Relaxed point defects in WZn2MgO6 (R3)

Each is one defect in a periodic cell, named by the atoms that it adds and removes. Nearby atoms may have rearranged, and its site needn't be the most stable one. Unless it was free, the lattice is the bulk crystal's, which may come from another functional.

One interstitial Ni atom (Mg8NiO48W8Zn16, charge +2, atomic moments summing to 1.9 μB), loosely relaxed in r2SCAN:
81
Lattice="-5.1653 -8.9465 0 -10.3306 0 0 -5.1653 -2.9822 -9.2128" pbc="T T T"
Mg -10.33 -5.963 -9.045
Zn -15.503 -8.948 -8.813
Zn -10.33 -8.911 -8.817
Zn -12.885 -4.489 -8.811
Zn -7.776 -4.487 -8.817
O -9.424 -10.619 -8.201
O -14.82 -4.42 -8.202
O -6.75 -2.85 -8.209
O -14.572 -10.601 -8.078
O -17.401 -8.919 -8.079
O -12.223 -8.864 -8.121
O -14.522 -7.323 -8.089
O -6.871 -6.147 -8.114
O -11.897 -2.876 -8.119
O -9.354 -7.373 -8.03
O -12.036 -6.102 -8.021
O -9.598 -4.414 -8.027
W -5.166 -2.98 -7.271
W -12.936 -7.464 -7.119
W -7.729 -7.467 -7.118
W -10.325 -2.96 -7.118
Zn -18.075 -10.43 -6.09
Zn -12.924 -10.434 -6.089
Zn -15.503 -5.964 -6.08
O -11.01 -10.552 -5.938
Zn -10.335 -5.965 -5.877
O -6.029 -4.249 -5.936
O -13.963 -3.089 -5.941
O -16.183 -10.575 -5.827
O -13.75 -8.725 -5.832
O -8.576 -8.738 -5.796
O -16.56 -7.543 -5.837
O -11.417 -7.545 -5.802
O -13.62 -6.101 -5.8
O -8.427 -6.116 -5.798
O -11.157 -4.235 -5.797
O -8.805 -3.057 -5.803
Mg -15.498 -8.947 -4.852
Mg -10.335 -8.956 -4.808
Mg -12.92 -4.473 -4.811
Mg -7.742 -4.472 -4.807
Zn -5.159 -2.98 -4.596
Zn -12.862 -7.447 -4.231
Zn -7.788 -7.419 -4.233
Zn -10.352 -3.03 -4.23
O -12.017 -9.141 -3.481
O -6.861 -9.097 -3.53
O -14.781 -7.406 -3.534
O -9.662 -7.419 -3.483
O -11.927 -5.823 -3.486
O -6.734 -5.842 -3.495
O -9.409 -4.649 -3.478
O -12.249 -2.918 -3.484
O -9.351 -1.397 -3.537
O -4.318 -4.558 -3.423
O -6.953 -2.93 -3.419
O -4.226 -1.457 -3.434
W -5.149 -6.052 -2.561
W -7.828 -1.467 -2.558
W -2.52 -1.433 -2.558
W -10.327 -5.963 -2.536
Ni -5.171 -2.986 -2.27
Zn -10.336 -8.933 -1.376
Zn -12.907 -4.479 -1.395
Zn -7.761 -4.476 -1.369
O -13.572 -9.093 -1.236
O -8.425 -9.108 -1.228
Zn -15.499 -8.948 -1.203
O -11.158 -7.225 -1.21
O -6.01 -7.207 -1.239
O -14.005 -6.055 -1.236
O -8.821 -6.049 -1.218
O -11.017 -4.622 -1.213
O -5.844 -4.524 -1.198
O -3.497 -2.797 -1.2
O -8.573 -2.737 -1.226
O -11.415 -1.599 -1.242
O -6.163 -1.627 -1.196
Mg -12.885 -7.44 -0.21
Mg -7.781 -7.437 -0.209
Mg -10.335 -3.02 -0.209

One interstitial Ni atom (Mg8NiO48W8Zn16, charge +4), loosely relaxed in r2SCAN:
81
Lattice="-5.1653 -8.9465 0 -10.3306 0 0 -5.1653 -2.9822 -9.2128" pbc="T T T"
Mg -10.324 -5.98 -8.978
Zn -15.464 -8.975 -8.806
Zn -10.308 -8.963 -8.728
Zn -12.892 -4.52 -8.728
Zn -7.77 -4.462 -8.72
O -6.707 -2.847 -8.252
O -9.396 -10.67 -8.234
O -6.908 -6.165 -8.16
O -14.828 -4.434 -8.237
O -14.533 -10.62 -8.051
O -17.374 -8.94 -8.08
O -12.204 -8.852 -8.142
O -14.529 -7.328 -8.065
O -11.874 -2.918 -8.134
O -9.35 -7.417 -8.031
O -12.028 -6.101 -7.996
O -9.573 -4.449 -7.986
W -5.147 -3.001 -7.247
W -12.933 -7.474 -7.116
W -7.716 -7.498 -7.119
W -10.311 -2.976 -7.117
Zn -18.05 -10.449 -6.085
Zn -12.93 -10.446 -6.128
Zn -15.483 -5.997 -6.117
O -11.005 -10.568 -5.964
O -6.02 -4.274 -5.962
O -13.953 -3.108 -5.952
Zn -10.332 -5.977 -5.897
O -16.164 -10.599 -5.828
O -8.577 -8.772 -5.803
O -13.727 -8.73 -5.824
O -16.561 -7.553 -5.843
O -11.411 -7.556 -5.805
O -8.426 -6.155 -5.8
O -13.609 -6.097 -5.791
O -11.135 -4.243 -5.788
O -8.779 -3.077 -5.783
Mg -15.487 -8.961 -4.886
Mg -10.344 -8.959 -4.843
Mg -12.887 -4.478 -4.816
Mg -7.737 -4.524 -4.843
Zn -5.16 -2.992 -4.616
Zn -12.829 -7.466 -4.245
Zn -7.801 -7.414 -4.233
Zn -10.333 -3.076 -4.24
O -6.887 -9.118 -3.563
O -14.761 -7.384 -3.561
O -9.308 -1.434 -3.56
O -11.978 -9.163 -3.45
O -11.91 -5.833 -3.494
O -6.726 -5.844 -3.465
O -9.359 -4.671 -3.451
O -12.248 -2.933 -3.481
O -9.656 -7.475 -3.447
O -4.383 -4.437 -3.31
O -6.781 -2.949 -3.292
O -4.295 -1.594 -3.304
W -5.142 -6.104 -2.538
W -10.332 -5.977 -2.53
W -7.85 -1.441 -2.523
W -2.436 -1.445 -2.529
Ni -5.151 -2.991 -2.246
Zn -10.286 -8.926 -1.588
Zn -7.768 -4.497 -1.51
Zn -12.902 -4.518 -1.325
O -11.382 -1.631 -1.26
O -8.389 -9.167 -1.215
O -13.535 -9.106 -1.228
O -11.127 -7.249 -1.208
O -6.004 -7.189 -1.226
O -14.019 -6.074 -1.229
O -8.815 -6.05 -1.205
O -11.019 -4.641 -1.219
O -5.828 -4.402 -1.236
O -3.592 -2.874 -1.23
O -8.526 -2.733 -1.222
O -6.024 -1.699 -1.23
Zn -15.484 -8.948 -0.968
Mg -12.831 -7.451 -0.191
Mg -7.796 -7.44 -0.204
Mg -10.314 -3.067 -0.197

One interstitial Ni atom (Mg8NiO48W8Zn16), loosely relaxed in r2SCAN:
81
Lattice="-5.1653 -8.9465 0 -10.3306 0 0 -5.1653 -2.9822 -9.2128" pbc="T T T"
Zn -15.497 -8.928 -8.89
Zn -12.891 -4.454 -8.882
Zn -10.387 -8.921 -8.842
O -9.432 -10.559 -8.203
O -17.402 -8.845 -8.233
O -14.462 -7.372 -8.158
O -11.988 -2.793 -8.179
O -14.642 -10.581 -8.113
O -12.251 -8.921 -8.078
O -9.484 -7.356 -8.057
O -12.04 -6.12 -8.092
O -14.744 -4.377 -8.127
O -9.796 -4.385 -8.076
O -6.733 -2.818 -8.078
O -6.529 -6.164 -7.946
Zn -7.835 -4.337 -7.39
W -7.76 -7.488 -7.252
W -10.478 -2.893 -7.168
W -5.059 -2.905 -7.19
W -12.916 -7.454 -7.132
Zn -10.325 -5.934 -6.154
Zn -12.872 -10.417 -6.08
Zn -15.577 -5.951 -6.097
O -8.394 -5.886 -6.065
O -10.961 -10.531 -5.863
O -8.593 -8.621 -5.896
O -6.06 -4.206 -5.897
O -8.763 -3.073 -5.933
O -13.955 -3.042 -5.879
O -16.242 -10.586 -5.798
O -13.747 -8.719 -5.817
O -16.622 -7.558 -5.814
O -11.414 -7.495 -5.828
O -13.662 -6.113 -5.848
O -11.178 -4.214 -5.824
Zn -18.15 -10.349 -5.381
Mg -12.936 -4.486 -4.874
Mg -15.497 -8.941 -4.823
Mg -10.327 -8.9 -4.831
Mg -7.738 -4.449 -4.698
Zn -7.655 -7.519 -4.221
Zn -12.948 -7.442 -4.218
Zn -10.41 -3.005 -4.185
Zn -5.149 -2.917 -4.23
O -4.057 -1.337 -3.684
O -9.573 -7.353 -3.589
O -4.303 -4.649 -3.575
O -6.792 -9.2 -3.527
O -11.981 -9.103 -3.516
O -14.842 -7.44 -3.475
O -11.931 -5.839 -3.498
O -6.779 -5.848 -3.524
O -9.413 -4.625 -3.521
O -7.018 -2.913 -3.513
O -9.322 -1.413 -3.549
O -12.263 -3.045 -3.414
W -10.275 -5.976 -2.573
W -7.738 -1.473 -2.584
W -5.175 -5.937 -2.549
W -2.595 -1.493 -2.348
Zn -12.814 -4.525 -1.911
Zn -15.494 -8.886 -1.632
Zn -10.37 -8.952 -1.397
Zn -7.774 -4.507 -1.391
O -3.705 -2.815 -1.42
O -13.603 -9.07 -1.297
O -8.466 -9.036 -1.325
O -11.167 -7.228 -1.291
O -8.791 -6.117 -1.265
O -13.965 -6.002 -1.332
O -10.918 -4.609 -1.266
O -8.53 -2.763 -1.26
O -11.31 -1.583 -1.261
O -6.012 -7.211 -1.23
O -5.881 -4.628 -1.236
O -6.253 -1.57 -1.224
Mg -12.942 -7.406 -0.289
Mg -7.739 -7.514 -0.173
Mg -10.164 -2.99 -0.191
Mg -5.222 -2.991 -0.157
Ni -2.309 -2.673 -0.208

One interstitial Ni atom (Mg8NiO48W8Zn16, charge +1, atomic moments summing to 2.9 μB), loosely relaxed in r2SCAN:
81
Lattice="-5.1653 -8.9465 0 -10.3306 0 0 -5.1653 -2.9822 -9.2128" pbc="T T T"
Mg -10.332 -5.964 -9.051
Zn -15.503 -8.945 -8.812
Zn -10.328 -8.928 -8.829
Zn -12.896 -4.49 -8.821
Zn -7.768 -4.476 -8.826
O -9.414 -10.616 -8.187
O -14.819 -4.434 -8.188
O -6.763 -2.846 -8.188
O -14.578 -10.601 -8.081
O -17.399 -8.915 -8.081
O -12.219 -8.857 -8.124
O -14.519 -7.324 -8.091
O -6.881 -6.146 -8.118
O -11.896 -2.879 -8.121
O -9.361 -7.379 -8.027
O -12.036 -6.097 -8.015
O -9.594 -4.416 -8.021
W -5.165 -2.983 -7.293
W -12.935 -7.466 -7.117
W -7.731 -7.464 -7.12
W -10.327 -2.959 -7.12
Zn -18.079 -10.436 -6.045
Zn -12.915 -10.434 -6.038
Zn -15.503 -5.963 -6.021
O -11.006 -10.554 -5.94
Zn -10.342 -5.967 -5.875
O -6.031 -4.25 -5.942
O -13.962 -3.093 -5.949
O -16.18 -10.57 -5.83
O -13.757 -8.727 -5.837
O -8.575 -8.736 -5.794
O -16.559 -7.549 -5.841
O -11.42 -7.549 -5.798
O -13.616 -6.104 -5.797
O -8.433 -6.118 -5.802
O -11.158 -4.233 -5.797
O -8.806 -3.056 -5.799
Mg -10.335 -8.966 -4.801
Mg -15.498 -8.944 -4.809
Mg -12.93 -4.468 -4.8
Mg -7.737 -4.472 -4.804
Zn -5.157 -2.987 -4.598
Zn -12.898 -7.445 -4.204
Zn -7.772 -7.44 -4.216
Zn -10.343 -3.008 -4.218
O -12.015 -9.148 -3.513
O -6.837 -9.085 -3.5
O -14.785 -7.445 -3.499
O -9.659 -7.414 -3.483
O -11.92 -5.826 -3.488
O -6.736 -5.835 -3.53
O -9.414 -4.647 -3.48
O -12.248 -2.916 -3.512
O -9.363 -1.383 -3.514
O -4.283 -4.529 -3.442
O -6.957 -2.963 -3.427
O -4.25 -1.441 -3.448
W -10.327 -5.961 -2.534
W -5.174 -6.02 -2.539
W -7.8 -1.465 -2.542
W -2.529 -1.459 -2.542
Ni -5.164 -2.981 -2.291
Zn -15.49 -8.943 -1.445
Zn -10.333 -8.933 -1.394
Zn -12.91 -4.483 -1.406
Zn -7.763 -4.475 -1.392
O -13.566 -9.091 -1.231
O -8.433 -9.11 -1.213
O -11.161 -7.225 -1.212
O -6.011 -7.221 -1.229
O -8.819 -6.052 -1.22
O -14.005 -6.044 -1.215
O -11.017 -4.617 -1.214
O -5.847 -4.502 -1.198
O -3.506 -2.804 -1.197
O -8.568 -2.743 -1.214
O -11.408 -1.594 -1.238
O -6.149 -1.632 -1.194
Mg -12.897 -7.443 -0.211
Mg -7.768 -7.445 -0.209
Mg -10.334 -3.006 -0.209

One interstitial Ni atom (Mg8NiO48W8Zn16, charge +3, atomic moments summing to 1 μB), loosely relaxed in r2SCAN:
81
Lattice="-5.1653 -8.9465 0 -10.3306 0 0 -5.1653 -2.9822 -9.2128" pbc="T T T"
Mg -10.336 -5.97 -9.011
Zn -15.472 -8.967 -8.804
Zn -10.306 -8.942 -8.801
Zn -12.86 -4.505 -8.763
Zn -7.766 -4.465 -8.733
O -9.396 -10.644 -8.207
O -14.804 -4.429 -8.222
O -6.706 -2.847 -8.234
O -14.54 -10.62 -8.058
O -17.379 -8.934 -8.08
O -12.195 -8.861 -8.14
O -14.523 -7.334 -8.071
O -6.895 -6.159 -8.142
O -11.886 -2.881 -8.1
O -9.354 -7.402 -8.034
O -12.024 -6.11 -7.994
O -9.585 -4.437 -8.004
W -5.133 -2.994 -7.254
W -12.927 -7.485 -7.121
W -7.724 -7.491 -7.122
W -10.311 -2.97 -7.108
Zn -12.909 -10.461 -6.09
Zn -18.05 -10.444 -6.088
Zn -15.482 -5.998 -6.099
O -6.016 -4.279 -5.955
O -10.992 -10.584 -5.934
Zn -10.335 -5.985 -5.895
O -13.945 -3.107 -5.94
O -16.163 -10.597 -5.812
O -8.577 -8.765 -5.798
O -13.727 -8.75 -5.835
O -16.557 -7.562 -5.846
O -11.406 -7.57 -5.8
O -13.605 -6.123 -5.795
O -8.425 -6.148 -5.8
O -11.139 -4.248 -5.784
O -8.779 -3.084 -5.788
Mg -15.479 -8.968 -4.869
Mg -10.339 -8.976 -4.813
Mg -12.899 -4.501 -4.811
Mg -7.728 -4.516 -4.827
Zn -5.145 -3.034 -4.594
Zn -12.834 -7.475 -4.241
Zn -7.793 -7.42 -4.234
Zn -10.332 -3.069 -4.227
O -6.891 -9.124 -3.553
O -11.991 -9.16 -3.458
O -9.65 -7.461 -3.453
O -14.767 -7.45 -3.548
O -6.718 -5.86 -3.486
O -11.899 -5.845 -3.492
O -9.363 -4.672 -3.461
O -12.246 -2.937 -3.468
O -9.303 -1.446 -3.549
O -4.296 -4.6 -3.449
O -6.801 -2.941 -3.301
O -4.284 -1.558 -3.322
W -5.107 -6.089 -2.591
W -10.316 -5.978 -2.526
W -7.838 -1.435 -2.497
W -2.471 -1.448 -2.533
Ni -5.164 -2.953 -2.247
Zn -10.305 -8.929 -1.464
Zn -7.744 -4.492 -1.496
Zn -12.895 -4.513 -1.388
O -5.808 -4.425 -1.265
O -8.399 -9.155 -1.201
O -13.588 -9.079 -1.239
O -11.133 -7.23 -1.196
O -6.001 -7.173 -1.226
O -14.007 -6.074 -1.237
O -8.807 -6.047 -1.208
O -11.014 -4.629 -1.223
O -3.583 -2.864 -1.239
O -8.554 -2.749 -1.233
O -11.41 -1.628 -1.24
O -6.156 -1.602 -1.141
Zn -15.523 -8.932 -1.049
Mg -12.852 -7.443 -0.196
Mg -7.776 -7.432 -0.203
Mg -10.312 -3.054 -0.198
